Relaxed structures from a DFT study of MoCl5 adsorbed on amorphous Si3N4 with 4.3 NH2 and 4.3 NH per nm²

They can include metastable forms and reference structures, such as a clean host or a free molecule. Learned potentials proposed many of the starting structures, and made any amorphous part.

A slab (Cl5H28MoN46Si31, net moment 1 μB), relaxed in r2SCAN+rVV10 with the first 39 atoms held:
111
Lattice="10.7284 0 0 0.5929 10.8538 0 0 0 30" pbc="T T F"
H 2.188 4.547 5
H 5.754 2.33 5.18
H 10.494 4.261 5.169
H 3.997 7.335 5.398
H 6.981 8.052 5.417
H 3.483 2.948 5.589
H 6.258 10.457 5.727
H 5.228 4.859 5.786
Si 1.007 4.577 5.898
H 1.956 8.568 6.009
H 10.335 1.802 6.179
N 3.734 6.919 6.282
Si 5.192 1.868 6.478
N 3.711 2.662 6.536
N 8.811 6.255 6.483
H 2.967 10.382 6.474
N 5.474 0.144 6.553
H 8.732 0.884 6.606
H 11.187 8.916 6.608
N 0.959 6.191 6.706
Si 7.428 7.49 6.714
N 8.138 0.096 6.828
Si 4.791 5.75 6.882
Si 2.231 7.385 6.867
N 10.335 8.554 7.019
N 1.193 3.546 7.276
Si 10.277 6.88 7.401
N 3.258 10.443 7.433
Si 10.619 2.415 7.501
N 6.178 6.616 7.522
Si 6.697 0.455 7.707
N 6.376 2.136 7.84
Si 2.889 3.427 7.774
Si 9.291 9.658 7.783
Si 8.696 4.95 7.914
N 7.897 8.588 7.904
N 9.094 3.269 7.985
N 3.942 4.813 8.137
N 2.371 7.853 8.543
Si 2.25 0.791 8.618
N 0.529 1.131 8.571
Si 3.484 9.259 8.627
Si 7.493 3.033 8.842
N 9.803 5.951 8.784
N 7.272 4.745 8.885
N 3.077 2.251 8.986
N 4.981 8.636 8.994
Si 6.641 8.926 9.037
Si 6.431 6.206 9.22
N 7.111 10.535 9.345
N 9.656 10.485 9.332
Si 3.929 5.096 9.82
N 3.397 10.548 9.819
Si 10.511 0.284 9.927
Si 1.964 7.058 10.085
N 7.024 7.61 10.111
N 5.015 6.288 10.244
N 2.305 5.346 10.268
N 7.778 2.472 10.461
Si 10.02 5.754 10.453
Si 8.421 10.324 10.527
Si 3.654 2.455 10.607
N 4.647 3.79 10.58
Si 4.72 7.95 10.612
N 11.093 7.086 10.689
N 0.923 9.72 10.744
N 10.515 4.138 10.88
N 3.034 7.991 11.12
N 4.729 1.27 11.229
N 10.473 1.385 11.275
Si 9.412 2.789 11.304
Si 4.365 10.715 11.274
Si 1.452 4.285 11.4
Si 10.617 8.545 11.43
N 8.956 8.856 11.415
Si 6.44 1.775 11.543
H 5.112 3.993 11.463
N 8.69 6.019 11.491
N 2.231 2.722 11.555
Si 7.894 7.509 11.575
N 5.231 9.284 11.601
Si 2.181 9.351 11.841
N 7.348 0.374 11.888
Si 1.262 1.454 12.234
H 8.641 5.383 12.28
N 2.909 10.844 12.322
H 5.783 9.131 12.441
N 6.17 2.884 12.817
H 7.998 10.755 12.778
N 8.969 3.175 12.936
N 1.478 5.177 12.873
N 0.988 8.482 12.933
H 1.272 7.489 12.962
N 6.979 7.646 13.028
H 6.928 3.434 13.194
H 2.387 5.417 13.248
H 6.322 6.904 13.242
H 8.548 2.392 13.427
H 5.43 2.699 13.476
H 9.821 3.375 13.455
H 0.882 4.905 13.642
N 0.806 2.027 13.785
H 7.555 7.806 13.848
H 0.161 1.439 14.302
H 1.593 2.235 14.386
Cl 9.883 10.385 14.48
Cl 9.794 6.958 14.675
Mo 0.641 8.666 15.104
Cl 2.335 7.081 15.359
Cl 2.291 10.23 15.351
Cl 10.689 8.658 17.265

A slab (Cl5H28MoN46Si31, net moment 1 μB), relaxed in r2SCAN+rVV10 with the first 39 atoms held:
111
Lattice="10.7284 0 0 0.5929 10.8538 0 0 0 30" pbc="T T F"
H 2.188 4.547 5
H 5.754 2.33 5.18
H 10.494 4.261 5.169
H 3.997 7.335 5.398
H 6.981 8.052 5.417
H 3.483 2.948 5.589
H 6.258 10.457 5.727
H 5.228 4.859 5.786
Si 1.007 4.577 5.898
H 1.956 8.568 6.009
H 10.335 1.802 6.179
N 3.734 6.919 6.282
Si 5.192 1.868 6.478
N 3.711 2.662 6.536
N 8.811 6.255 6.483
H 2.967 10.382 6.474
N 5.474 0.144 6.553
H 8.732 0.884 6.606
H 11.187 8.916 6.608
N 0.959 6.191 6.706
Si 7.428 7.49 6.714
N 8.138 0.096 6.828
Si 4.791 5.75 6.882
Si 2.231 7.385 6.867
N 10.335 8.554 7.019
N 1.193 3.546 7.276
Si 10.277 6.88 7.401
N 3.258 10.443 7.433
Si 10.619 2.415 7.501
N 6.178 6.616 7.522
Si 6.697 0.455 7.707
N 6.376 2.136 7.84
Si 2.889 3.427 7.774
Si 9.291 9.658 7.783
Si 8.696 4.95 7.914
N 7.897 8.588 7.904
N 9.094 3.269 7.985
N 3.942 4.813 8.137
N 2.371 7.853 8.543
N 0.547 1.137 8.546
Si 2.267 0.797 8.614
Si 3.485 9.256 8.625
Si 7.495 3.03 8.84
N 9.805 5.957 8.789
N 7.271 4.744 8.883
N 3.071 2.267 9.006
N 4.985 8.624 8.996
Si 6.647 8.918 9.047
Si 6.429 6.203 9.223
N 7.099 10.534 9.339
N 9.639 10.54 9.302
Si 3.929 5.093 9.826
N 3.456 10.556 9.798
Si 10.524 0.278 9.88
Si 1.967 7.082 10.105
N 7.034 7.592 10.11
N 5.009 6.291 10.229
N 2.317 5.358 10.322
N 7.791 2.472 10.458
Si 10.036 5.758 10.456
Si 8.424 10.353 10.505
Si 3.656 2.453 10.634
N 4.648 3.788 10.588
Si 4.704 7.945 10.629
N 0.98 9.686 10.56
N 11.113 7.065 10.753
N 10.539 4.135 10.87
N 3.033 8.01 11.136
N 4.746 1.272 11.239
N 10.484 1.369 11.238
Si 9.425 2.771 11.29
N 8.966 8.875 11.334
Si 4.393 10.71 11.269
Si 1.466 4.259 11.398
Si 10.639 8.603 11.395
H 5.076 4.02 11.48
N 8.72 6.031 11.512
Si 6.452 1.79 11.551
N 2.221 2.719 11.6
Si 7.929 7.528 11.556
N 5.266 9.277 11.59
Si 2.136 9.388 11.827
N 7.377 0.394 11.889
Si 1.259 1.401 12.231
H 8.614 5.345 12.255
N 2.942 10.85 12.28
H 5.809 9.124 12.436
H 7.883 10.699 12.732
N 6.214 2.877 12.83
N 0.836 8.868 12.838
N 9.008 3.21 12.915
H 1.487 6.081 12.851
N 1.448 5.075 13.036
H 6.859 3.602 13.095
N 7.104 7.728 13.059
H 8.387 2.561 13.384
H 5.396 2.821 13.422
H 0.524 4.935 13.444
Cl 4.336 5.698 13.43
H 6.458 7.019 13.385
H 9.858 3.213 13.477
H 0.919 8.289 13.662
N 0.66 1.745 13.795
H 7.697 8.008 13.829
H 10.614 1.155 14.072
H 1.352 1.768 14.533
Cl 3.519 2.775 14.725
Mo 2.783 5 14.987
Cl 2.117 7.221 15.336
Cl 0.826 4.265 15.908
Cl 4.081 5.143 16.841

A slab (Cl5H28MoN46Si31, net moment 1 μB), relaxed in r2SCAN+rVV10 with the first 39 atoms held:
111
Lattice="10.7284 0 0 0.5929 10.8538 0 0 0 30" pbc="T T F"
H 2.188 4.547 5
H 5.754 2.33 5.18
H 10.494 4.261 5.169
H 3.997 7.335 5.398
H 6.981 8.052 5.417
H 3.483 2.948 5.589
H 6.258 10.457 5.727
H 5.228 4.859 5.786
Si 1.007 4.577 5.898
H 1.956 8.568 6.009
H 10.335 1.802 6.179
N 3.734 6.919 6.282
Si 5.192 1.868 6.478
N 3.711 2.662 6.536
N 8.811 6.255 6.483
H 2.967 10.382 6.474
N 5.474 0.144 6.553
H 8.732 0.884 6.606
H 11.187 8.916 6.608
N 0.959 6.191 6.706
Si 7.428 7.49 6.714
N 8.138 0.096 6.828
Si 4.791 5.75 6.882
Si 2.231 7.385 6.867
N 10.335 8.554 7.019
N 1.193 3.546 7.276
Si 10.277 6.88 7.401
N 3.258 10.443 7.433
Si 10.619 2.415 7.501
N 6.178 6.616 7.522
Si 6.697 0.455 7.707
N 6.376 2.136 7.84
Si 2.889 3.427 7.774
Si 9.291 9.658 7.783
Si 8.696 4.95 7.914
N 7.897 8.588 7.904
N 9.094 3.269 7.985
N 3.942 4.813 8.137
N 2.371 7.853 8.543
Si 2.261 0.8 8.611
N 0.54 1.128 8.552
Si 3.475 9.263 8.644
Si 7.5 3.03 8.835
N 9.798 5.966 8.783
N 7.271 4.737 8.881
N 3.077 2.261 8.991
N 4.977 8.655 9.024
Si 6.646 8.909 9.044
Si 6.43 6.198 9.215
N 7.108 10.528 9.343
N 9.653 10.495 9.319
Si 3.914 5.1 9.824
N 3.401 10.579 9.841
Si 10.535 0.236 9.88
Si 1.95 7.067 10.107
N 7.05 7.578 10.083
N 5.01 6.285 10.228
N 2.286 5.344 10.28
Si 10.011 5.756 10.442
N 7.806 2.47 10.455
Si 8.42 10.336 10.517
Si 3.675 2.45 10.602
N 4.624 3.805 10.608
Si 4.707 7.929 10.622
N 0.99 9.677 10.637
N 10.51 4.12 10.798
N 11.092 7.06 10.764
N 3.037 7.973 11.145
N 4.771 1.274 11.188
N 10.489 1.351 11.234
Si 4.446 10.699 11.238
Si 9.436 2.776 11.265
Si 1.427 4.251 11.374
Si 10.609 8.586 11.434
N 8.929 8.864 11.374
H 5.101 4.002 11.488
N 8.684 6.002 11.49
Si 6.474 1.792 11.553
N 2.217 2.692 11.55
Si 7.888 7.502 11.571
N 5.299 9.256 11.58
N 7.42 0.413 11.899
Si 2.152 9.301 11.894
Si 1.278 1.383 12.114
H 8.634 5.366 12.276
N 2.982 10.824 12.37
H 5.428 9.113 12.574
H 7.852 10.702 12.721
N 6.218 2.942 12.789
N 9.122 3.174 12.922
N 0.811 8.835 12.878
N 1.327 4.786 13.017
H 7.019 3.452 13.132
N 7.067 7.493 13.062
H 1.008 5.735 13.168
H 9.889 3.677 13.358
H 8.756 2.463 13.542
H 5.569 2.689 13.525
H 6.709 6.646 13.473
H 2.153 4.622 13.582
H 0.859 8.3 13.731
H 6.944 8.284 13.673
N 0.936 1.44 13.861
H 0.076 0.948 14.099
Cl 5.006 0.031 14.215
H 0.924 2.366 14.281
Cl 3.481 8.716 14.426
Mo 2.61 0.234 14.77
Cl 3.313 2.502 14.812
Cl 1.223 10.386 15.85
Cl 3.409 0.094 16.919

A slab (Cl5H28MoN46Si31, net moment 1 μB), relaxed in r2SCAN+rVV10 with the first 39 atoms held:
111
Lattice="10.7284 0 0 0.5929 10.8538 0 0 0 30" pbc="T T F"
H 2.188 4.547 5
H 5.754 2.33 5.18
H 10.494 4.261 5.169
H 3.997 7.335 5.398
H 6.981 8.052 5.417
H 3.483 2.948 5.589
H 6.258 10.457 5.727
H 5.228 4.859 5.786
Si 1.007 4.577 5.898
H 1.956 8.568 6.009
H 10.335 1.802 6.179
N 3.734 6.919 6.282
Si 5.192 1.868 6.478
N 3.711 2.662 6.536
N 8.811 6.255 6.483
H 2.967 10.382 6.474
N 5.474 0.144 6.553
H 8.732 0.884 6.606
H 11.187 8.916 6.608
N 0.959 6.191 6.706
Si 7.428 7.49 6.714
N 8.138 0.096 6.828
Si 4.791 5.75 6.882
Si 2.231 7.385 6.867
N 10.335 8.554 7.019
N 1.193 3.546 7.276
Si 10.277 6.88 7.401
N 3.258 10.443 7.433
Si 10.619 2.415 7.501
N 6.178 6.616 7.522
Si 6.697 0.455 7.707
N 6.376 2.136 7.84
Si 2.889 3.427 7.774
Si 9.291 9.658 7.783
Si 8.696 4.95 7.914
N 7.897 8.588 7.904
N 9.094 3.269 7.985
N 3.942 4.813 8.137
N 2.371 7.853 8.543
Si 2.268 0.801 8.616
N 0.547 1.139 8.563
Si 3.482 9.254 8.626
Si 7.493 3.03 8.837
N 9.792 5.97 8.784
N 7.266 4.74 8.876
N 3.085 2.271 9.006
N 4.985 8.63 8.999
Si 6.65 8.915 9.049
Si 6.43 6.201 9.223
N 7.108 10.531 9.348
N 9.65 10.518 9.311
Si 3.905 5.107 9.814
N 3.452 10.558 9.801
Si 10.526 0.269 9.903
Si 1.957 7.069 10.107
N 7.044 7.586 10.101
N 5.007 6.287 10.236
N 2.286 5.347 10.264
Si 10.024 5.743 10.444
N 7.765 2.47 10.46
Si 8.436 10.322 10.513
Si 3.638 2.463 10.642
N 4.629 3.815 10.635
Si 4.704 7.943 10.627
N 0.971 9.677 10.603
N 10.525 4.114 10.789
N 11.103 7.051 10.763
N 3.035 7.994 11.143
N 4.747 1.284 11.216
N 10.474 1.357 11.268
Si 9.442 2.783 11.28
Si 4.392 10.711 11.27
Si 1.439 4.268 11.404
Si 10.637 8.576 11.429
N 8.961 8.856 11.366
Si 6.455 1.73 11.524
H 4.931 4.185 11.525
N 8.686 5.995 11.484
N 2.213 2.708 11.595
Si 7.919 7.502 11.564
N 5.279 9.28 11.576
Si 2.144 9.369 11.844
N 7.395 0.373 11.888
Si 1.256 1.406 12.258
H 8.655 5.368 12.281
N 2.944 10.84 12.282
H 5.693 9.107 12.484
H 8.009 10.757 12.781
N 9.031 3.251 12.894
N 0.859 8.825 12.869
N 6.291 2.729 12.997
H 5.428 3.266 12.999
H 7.09 3.378 13.043
N 1.405 4.971 12.967
H 1.442 5.975 13.054
N 7.074 7.605 13.058
H 9.824 3.722 13.327
H 8.785 2.494 13.528
H 6.737 6.763 13.505
H 1.919 4.514 13.706
H 0.916 8.245 13.692
N 0.767 1.785 13.841
H 7.437 8.234 13.761
H 10.682 1.314 14.212
Cl 5.061 0.176 14.382
H 1.501 1.809 14.538
Cl 3.904 3.168 14.947
Cl 8.08 0.979 15.203
Mo 6 2.102 15.222
Cl 7.032 4.15 15.505
Cl 5.683 1.741 17.422

A slab (Cl5H28MoN46Si31, net moment 1 μB), relaxed in r2SCAN+rVV10 with the first 39 atoms held:
111
Lattice="10.7284 0 0 0.5929 10.8538 0 0 0 30" pbc="T T F"
H 2.188 4.547 5
H 5.754 2.33 5.18
H 10.494 4.261 5.169
H 3.997 7.335 5.398
H 6.981 8.052 5.417
H 3.483 2.948 5.589
H 6.258 10.457 5.727
H 5.228 4.859 5.786
Si 1.007 4.577 5.898
H 1.956 8.568 6.009
H 10.335 1.802 6.179
N 3.734 6.919 6.282
Si 5.192 1.868 6.478
N 3.711 2.662 6.536
N 8.811 6.255 6.483
H 2.967 10.382 6.474
N 5.474 0.144 6.553
H 8.732 0.884 6.606
H 11.187 8.916 6.608
N 0.959 6.191 6.706
Si 7.428 7.49 6.714
N 8.138 0.096 6.828
Si 4.791 5.75 6.882
Si 2.231 7.385 6.867
N 10.335 8.554 7.019
N 1.193 3.546 7.276
Si 10.277 6.88 7.401
N 3.258 10.443 7.433
Si 10.619 2.415 7.501
N 6.178 6.616 7.522
Si 6.697 0.455 7.707
N 6.376 2.136 7.84
Si 2.889 3.427 7.774
Si 9.291 9.658 7.783
Si 8.696 4.95 7.914
N 7.897 8.588 7.904
N 9.094 3.269 7.985
N 3.942 4.813 8.137
N 2.371 7.853 8.543
Si 2.261 0.801 8.61
N 0.539 1.127 8.556
Si 3.467 9.247 8.622
Si 7.496 3.029 8.837
N 9.802 5.96 8.784
N 7.259 4.741 8.861
N 3.076 2.261 8.999
N 4.987 8.644 9.014
Si 6.668 8.911 9.056
Si 6.432 6.199 9.231
N 7.101 10.53 9.345
N 9.637 10.51 9.319
Si 3.906 5.107 9.825
N 3.455 10.546 9.797
Si 10.515 0.268 9.902
Si 1.952 7.077 10.116
N 7.057 7.58 10.088
N 5 6.304 10.221
N 2.282 5.361 10.26
N 7.79 2.481 10.453
Si 10.033 5.745 10.45
Si 8.418 10.341 10.531
Si 3.649 2.464 10.633
N 4.621 3.812 10.603
N 0.967 9.682 10.611
Si 4.701 7.942 10.66
N 10.538 4.122 10.831
N 11.094 7.07 10.761
N 3.032 8.005 11.148
N 4.749 1.281 11.221
N 10.474 1.363 11.254
Si 9.435 2.788 11.28
Si 4.399 10.72 11.264
Si 1.469 4.279 11.414
Si 10.617 8.589 11.441
N 8.933 8.863 11.388
Si 6.459 1.8 11.547
H 5.069 4.016 11.497
N 8.689 5.988 11.473
N 2.216 2.705 11.581
Si 7.905 7.487 11.573
N 5.297 9.292 11.581
N 7.39 0.413 11.896
Si 2.134 9.37 11.861
Si 1.254 1.417 12.229
H 8.646 5.345 12.258
N 2.945 10.847 12.28
H 5.6 9.138 12.536
H 7.857 10.732 12.745
N 6.184 2.929 12.799
N 9.012 3.213 12.909
N 0.842 8.843 12.876
N 1.627 5.003 12.951
N 7.024 7.465 13.027
H 1.417 5.978 13.101
H 6.962 3.467 13.153
H 8.591 2.454 13.435
H 9.857 3.466 13.415
H 6.686 6.598 13.413
H 5.517 2.676 13.515
H 7.049 8.197 13.723
H 0.894 8.321 13.736
N 0.733 1.819 13.809
H 1.527 4.448 13.787
H 10.687 1.262 14.15
H 1.458 1.8 14.517
Cl 3.913 8.446 14.613
Cl 6.594 10.263 14.845
Cl 3.804 1.71 15.166
Mo 4.377 10.357 15.766
Cl 2.139 10.528 16.367
Cl 5.095 9.995 17.829

A slab (Cl5H28MoN46Si31, net moment 1 μB), relaxed in r2SCAN+rVV10 with the first 39 atoms held:
111
Lattice="10.7284 0 0 0.5929 10.8538 0 0 0 30" pbc="T T F"
H 2.188 4.547 5
H 5.754 2.33 5.18
H 10.494 4.261 5.169
H 3.997 7.335 5.398
H 6.981 8.052 5.417
H 3.483 2.948 5.589
H 6.258 10.457 5.727
H 5.228 4.859 5.786
Si 1.007 4.577 5.898
H 1.956 8.568 6.009
H 10.335 1.802 6.179
N 3.734 6.919 6.282
Si 5.192 1.868 6.478
N 3.711 2.662 6.536
N 8.811 6.255 6.483
H 2.967 10.382 6.474
N 5.474 0.144 6.553
H 8.732 0.884 6.606
H 11.187 8.916 6.608
N 0.959 6.191 6.706
Si 7.428 7.49 6.714
N 8.138 0.096 6.828
Si 4.791 5.75 6.882
Si 2.231 7.385 6.867
N 10.335 8.554 7.019
N 1.193 3.546 7.276
Si 10.277 6.88 7.401
N 3.258 10.443 7.433
Si 10.619 2.415 7.501
N 6.178 6.616 7.522
Si 6.697 0.455 7.707
N 6.376 2.136 7.84
Si 2.889 3.427 7.774
Si 9.291 9.658 7.783
Si 8.696 4.95 7.914
N 7.897 8.588 7.904
N 9.094 3.269 7.985
N 3.942 4.813 8.137
N 2.371 7.853 8.543
Si 2.213 0.792 8.616
N 0.501 1.105 8.606
Si 3.473 9.263 8.621
Si 7.501 3.035 8.832
N 9.805 5.954 8.778
N 7.267 4.743 8.877
N 3.051 2.254 8.992
N 4.981 8.681 9.001
Si 6.646 8.924 9.031
Si 6.413 6.198 9.209
N 7.151 10.532 9.332
N 9.738 10.377 9.39
Si 3.904 5.13 9.816
N 3.315 10.532 9.822
Si 10.549 0.215 10.061
Si 1.941 7.117 10.107
N 7.001 7.593 10.087
N 4.993 6.314 10.226
N 2.291 5.405 10.287
N 7.813 2.478 10.443
Si 10.016 5.762 10.441
Si 8.426 10.299 10.535
Si 3.659 2.497 10.596
N 4.644 3.832 10.563
Si 4.722 7.971 10.61
N 11.07 7.114 10.698
N 10.527 4.148 10.851
N 4.772 1.305 11.137
N 3.03 8.033 11.119
N 0.834 9.689 11.242
Si 4.397 10.77 11.212
N 10.533 1.418 11.299
Si 9.444 2.799 11.288
Si 1.451 4.331 11.393
N 8.836 8.836 11.412
Si 6.471 1.796 11.509
H 5.101 4.027 11.452
N 8.676 6.008 11.473
N 2.26 2.799 11.583
Si 7.82 7.471 11.572
Si 10.468 8.43 11.618
N 5.235 9.324 11.583
N 7.368 0.397 11.868
Si 2.341 9.406 11.983
H 8.614 5.349 12.244
N 2.428 0.124 12.281
Si 1.323 1.505 12.259
H 5.66 9.161 12.489
N 6.179 2.903 12.782
H 8.005 10.79 12.766
N 8.994 3.189 12.919
N 1.389 5.19 12.911
N 6.875 7.496 13.005
H 2.223 5.722 13.142
H 6.95 3.419 13.182
H 6.37 6.653 13.248
H 10.98 6.789 13.184
N 10.547 7.746 13.266
H 8.612 2.395 13.425
H 5.45 2.688 13.446
H 9.82 3.462 13.444
H 1.163 4.614 13.716
N 0.872 1.994 13.842
H 7.349 7.836 13.837
Cl 2.428 8.71 14.02
H 0.159 1.421 14.283
Cl 9.855 10.425 14.287
H 1.654 2.065 14.482
Mo 10.634 8.322 15.066
Cl 0.665 6.263 15.805
Cl 8.578 7.907 15.973
Cl 0.945 9.446 16.794
